Relaxed structures: P-6m2 WC(10-11) on P6/mmm YSi2(10-11)

2 cells of WC(10-11) on 1 of YSi2(10-11), with [11-2-3] along [1-210]; the film is strained by +0.3% and −2.2% in the plane and +0.5% along its normal. The learned potential PET-MAD placed the film on the substrate, for up to three pairs of terminations. DFT then relaxed up to 6 Å on each side of the interface, with the rest of the substrate held and the rest of the film rigid, and the same atoms of each slab alone.

The interface (14 C, 10 Si, 14 W and 5 Y atoms), relaxed in r2SCAN+rVV10:
43
Lattice="4.0667 0 0 2.0333 5.311 0 0 0 38.4" pbc="T T F"
Si 2.034 3.542 6.739
Y 4.061 1.392 7.45
Si 4.069 4.451 7.558
Si 2.034 0.495 9.514
Y 2.036 3.59 9.926
Si 4.07 1.317 10.362
Si 4.067 2.906 12.099
Y 2.033 0.64 12.538
Si 2.033 3.685 12.977
Si 6.061 5.213 14.758
Y 4.071 2.955 15.092
Si 1.983 0.68 15.614
Si 1.962 2.139 17.417
Y 6.062 5.223 17.834
Si 4.021 3.045 18.125
W 1.21 1.772 20.035
W 4.211 4.476 20.133
C 3.26 1.014 20.297
C 2.198 3.728 20.307
W 3.164 2.528 21.885
W 2.147 5.197 21.919
C 1.139 1.789 22.215
C 4.185 4.429 22.252
W 2.099 0.626 23.818
W 5.15 3.275 23.814
C 3.111 2.52 24.113
C 2.094 5.178 24.119
W 4.081 1.366 25.702
W 3.064 4.021 25.702
C 2.044 0.607 26.012
C 5.094 3.263 26.012
W 2.009 2.111 27.602
W 5.059 4.767 27.602
C 4.033 1.351 27.903
C 3.017 4.006 27.903
W 0.95 0.201 29.517
W 4 2.857 29.517
C 1.97 2.098 29.81
C 5.02 4.754 29.81
W 2.968 0.958 31.37
W 1.951 3.613 31.37
C 0.882 0.183 31.656
C 3.932 2.838 31.656

The slab of P6/mmm YSi2(10-11) alone (10 Si and 5 Y atoms), relaxed in r2SCAN+rVV10:
15
Lattice="4.0667 0 0 2.0333 5.311 0 0 0 25.6" pbc="T T F"
Si 2.034 3.542 7.002
Y 4.061 1.392 7.713
Si 4.069 4.451 7.821
Si 2.034 0.495 9.777
Y 2.036 3.59 10.188
Si 4.07 1.317 10.625
Si 4.067 2.906 12.362
Y 2.033 0.64 12.801
Si 2.033 3.685 13.24
Si 2.086 5.256 15.002
Y 4.119 3.007 15.408
Si 2.085 0.816 15.86
Si 2.115 2.125 17.839
Y 2.111 5.264 17.873
Si 4.146 3.125 18.606

The strained slab of P-6m2 WC(10-11) alone (14 C and 14 W atoms), relaxed in r2SCAN+rVV10:
28
Lattice="4.0667 0 0 2.0333 5.311 0 0 0 25.6" pbc="T T F"
W 1.212 1.8 7.031
W 4.262 4.455 7.031
C 3.232 1.039 7.254
C 2.216 3.694 7.254
W 3.179 2.539 8.844
W 2.163 5.194 8.844
C 1.149 1.783 9.121
C 4.199 4.438 9.121
W 2.119 0.625 10.729
W 5.169 3.281 10.729
C 3.129 2.523 11.035
C 2.112 5.178 11.035
W 4.105 1.369 12.617
W 3.089 4.024 12.617
C 2.068 0.61 12.927
C 5.119 3.266 12.927
W 2.033 2.114 14.517
W 5.083 4.77 14.517
C 4.058 1.354 14.818
C 3.041 4.009 14.818
W 0.975 0.204 16.433
W 4.025 2.86 16.433
C 1.995 2.101 16.725
C 5.045 4.757 16.725
W 2.992 0.961 18.285
W 1.976 3.616 18.285
C 0.906 0.186 18.571
C 3.956 2.841 18.571
